Relaxed surfaces of Tc3Ge (P42/mnm)

Miller indices refer to the conventional cell with roughly a = 8.6 Å, c = 3.0 Å. A slab's termination, or an adsorbate's site, needn't be the most stable one. Unless it was free, the lattice is the bulk crystal's, which may come from another functional.

A (100) slab (4 Ge and 12 Tc atoms), relaxed in r2SCAN:
16
Lattice="2.9687 0 0 0 8.6784 0 0 0 21.0775" pbc="T T F"
Ge 0 7.587 6.925
Tc 1.484 5.48 7.315
Tc 1.484 0.988 7.421
Tc 0 3.22 7.553
Tc 1.484 7.574 9.181
Tc 0 5.373 9.409
Ge 1.484 3.179 9.526
Tc 0 1.061 9.585
Tc 0 7.618 11.492
Ge 1.484 5.5 11.551
Tc 0 3.305 11.668
Tc 1.484 1.105 11.897
Tc 0 5.459 13.524
Tc 1.484 7.69 13.656
Tc 1.484 3.198 13.763
Ge 0 1.091 14.153

A (100) slab with N added as an adsorbate (12 Ge, 1 N and 36 Tc atoms), relaxed in r2SCAN with the first 24 atoms held:
49
Lattice="8.9062 0 0 -2.9687 8.6784 0 0 0 21.0775" pbc="T T F"
Ge 0 7.587 5.675
Ge 2.969 7.587 5.675
Ge 5.937 7.587 5.675
Tc -1.484 5.48 6.065
Tc 1.484 5.48 6.065
Tc 4.453 5.48 6.065
Tc 1.484 0.988 6.171
Tc 4.453 0.988 6.171
Tc 7.422 0.988 6.171
Tc 0 3.22 6.303
Tc 2.969 3.22 6.303
Tc 5.937 3.22 6.303
Tc -1.484 7.574 7.931
Tc 1.484 7.574 7.931
Tc 4.453 7.574 7.931
Tc 0 5.373 8.159
Tc 2.969 5.373 8.159
Tc 5.937 5.373 8.159
Tc 0 1.061 8.335
Tc 2.969 1.061 8.335
Tc 5.937 1.061 8.335
Ge 1.484 3.179 8.276
Ge 4.453 3.179 8.276
Ge 7.422 3.179 8.276
Tc 2.967 7.631 10.241
Ge -1.483 5.506 10.317
Ge 1.481 5.514 10.281
Ge 4.455 5.517 10.286
Tc -0.013 7.618 10.25
Tc 5.955 7.617 10.254
Tc -0.003 3.323 10.418
Tc 2.965 3.318 10.397
Tc 5.947 3.328 10.41
Tc 1.491 1.105 10.671
Tc 4.454 1.119 10.657
Tc 7.416 1.114 10.662
Tc 2.962 5.447 12.26
Tc -0.015 5.483 12.382
Tc 5.958 5.49 12.384
Tc 1.484 7.698 12.396
Tc 4.443 7.679 12.388
Tc 1.506 3.221 12.492
Tc 4.443 3.224 12.481
Tc -1.477 7.806 12.454
Tc 7.418 3.189 12.575
Ge -0.047 1.116 12.917
Ge 3.012 1.12 12.915
Ge 5.946 1.1 12.909
N -1.481 5.139 13.533

A (100) slab with N added as an adsorbate (12 Ge, 1 N and 36 Tc atoms), relaxed in r2SCAN with the first 24 atoms held:
49
Lattice="8.9062 0 0 -2.9687 8.6784 0 0 0 21.0775" pbc="T T F"
Ge 0 7.587 5.675
Ge 2.969 7.587 5.675
Ge 5.937 7.587 5.675
Tc -1.484 5.48 6.065
Tc 1.484 5.48 6.065
Tc 4.453 5.48 6.065
Tc 1.484 0.988 6.171
Tc 4.453 0.988 6.171
Tc 7.422 0.988 6.171
Tc 0 3.22 6.303
Tc 2.969 3.22 6.303
Tc 5.937 3.22 6.303
Tc -1.484 7.574 7.931
Tc 1.484 7.574 7.931
Tc 4.453 7.574 7.931
Tc 0 5.373 8.159
Tc 2.969 5.373 8.159
Tc 5.937 5.373 8.159
Tc 0 1.061 8.335
Tc 2.969 1.061 8.335
Tc 5.937 1.061 8.335
Ge 1.484 3.179 8.276
Ge 4.453 3.179 8.276
Ge 7.422 3.179 8.276
Tc 2.967 7.617 10.228
Tc 5.933 7.596 10.23
Tc 0.007 7.682 10.184
Ge -1.47 5.503 10.317
Ge 1.479 5.499 10.301
Ge 4.448 5.473 10.286
Tc 0 3.313 10.42
Tc 2.967 3.277 10.419
Tc 5.941 3.286 10.421
Tc 1.456 1.095 10.659
Tc 4.467 1.1 10.65
Tc 7.438 1.092 10.673
Tc 0.023 5.448 12.347
Tc 2.998 5.427 12.266
Tc 5.892 5.43 12.274
Tc -1.478 7.565 12.373
Tc 1.492 7.622 12.385
Tc 4.437 7.58 12.384
Tc 4.449 3.16 12.514
Tc 1.481 3.055 12.617
Tc 7.433 3.064 12.616
Ge 0.009 0.896 12.873
Ge 2.96 0.972 12.895
Ge 5.944 0.992 12.902
N 0.003 3.959 13.505

A (100) slab with O added as an adsorbate (12 Ge, 1 O and 36 Tc atoms), relaxed in r2SCAN with the first 24 atoms held:
49
Lattice="8.9062 0 0 -2.9687 8.6784 0 0 0 21.0775" pbc="T T F"
Ge 0 7.587 5.675
Ge 2.969 7.587 5.675
Ge 5.937 7.587 5.675
Tc -1.484 5.48 6.065
Tc 1.484 5.48 6.065
Tc 4.453 5.48 6.065
Tc 1.484 0.988 6.171
Tc 4.453 0.988 6.171
Tc 7.422 0.988 6.171
Tc 0 3.22 6.303
Tc 2.969 3.22 6.303
Tc 5.937 3.22 6.303
Tc -1.484 7.574 7.931
Tc 1.484 7.574 7.931
Tc 4.453 7.574 7.931
Tc 0 5.373 8.159
Tc 2.969 5.373 8.159
Tc 5.937 5.373 8.159
Tc 0 1.061 8.335
Tc 2.969 1.061 8.335
Tc 5.937 1.061 8.335
Ge 1.484 3.179 8.276
Ge 4.453 3.179 8.276
Ge 7.422 3.179 8.276
Tc 2.961 7.623 10.226
Ge -1.484 5.517 10.317
Ge 1.469 5.509 10.287
Ge 4.463 5.514 10.302
Tc -0.012 7.627 10.251
Tc 5.955 7.621 10.252
Tc 0 3.324 10.425
Tc 2.966 3.327 10.403
Tc 5.945 3.333 10.418
Tc 7.413 1.113 10.644
Tc 1.494 1.116 10.671
Tc 4.453 1.121 10.659
Tc 2.947 5.447 12.255
Tc -0.034 5.508 12.368
Tc 5.98 5.518 12.375
Tc 1.47 7.685 12.385
Tc 4.451 7.675 12.371
Tc 1.537 3.181 12.511
Tc 4.417 3.214 12.495
Tc 7.426 3.237 12.521
Tc -1.475 7.855 12.454
Ge -0.102 1.134 12.918
Ge 5.961 1.114 12.883
Ge 3.057 1.12 12.967
O -1.48 4.989 13.64

A (100) slab with O added as an adsorbate (12 Ge, 1 O and 36 Tc atoms), relaxed in r2SCAN with the first 24 atoms held:
49
Lattice="8.9062 0 0 -2.9687 8.6784 0 0 0 21.0775" pbc="T T F"
Ge 0 7.587 5.675
Ge 2.969 7.587 5.675
Ge 5.937 7.587 5.675
Tc -1.484 5.48 6.065
Tc 1.484 5.48 6.065
Tc 4.453 5.48 6.065
Tc 1.484 0.988 6.171
Tc 4.453 0.988 6.171
Tc 7.422 0.988 6.171
Tc 0 3.22 6.303
Tc 2.969 3.22 6.303
Tc 5.937 3.22 6.303
Tc -1.484 7.574 7.931
Tc 1.484 7.574 7.931
Tc 4.453 7.574 7.931
Tc 0 5.373 8.159
Tc 2.969 5.373 8.159
Tc 5.937 5.373 8.159
Tc 0 1.061 8.335
Tc 2.969 1.061 8.335
Tc 5.937 1.061 8.335
Ge 1.484 3.179 8.276
Ge 4.453 3.179 8.276
Ge 7.422 3.179 8.276
Tc 2.974 7.627 10.227
Tc 5.934 7.597 10.224
Tc 0.003 7.67 10.19
Ge -1.473 5.505 10.32
Ge 1.484 5.508 10.31
Ge 4.449 5.476 10.28
Tc 0.001 3.314 10.424
Tc 2.965 3.279 10.419
Tc 5.942 3.286 10.421
Tc 4.463 1.097 10.639
Tc 1.463 1.102 10.659
Tc 7.435 1.105 10.669
Tc 3.016 5.42 12.27
Tc 5.882 5.427 12.273
Tc 0.021 5.483 12.336
Tc -1.481 7.57 12.374
Tc 1.478 7.612 12.376
Tc 4.442 7.6 12.384
Tc 4.448 3.143 12.51
Tc 1.504 3.064 12.6
Tc 7.412 3.072 12.602
Ge 0.011 0.917 12.892
Ge 2.955 0.981 12.886
Ge 5.948 1.003 12.888
O 0.006 3.992 13.579
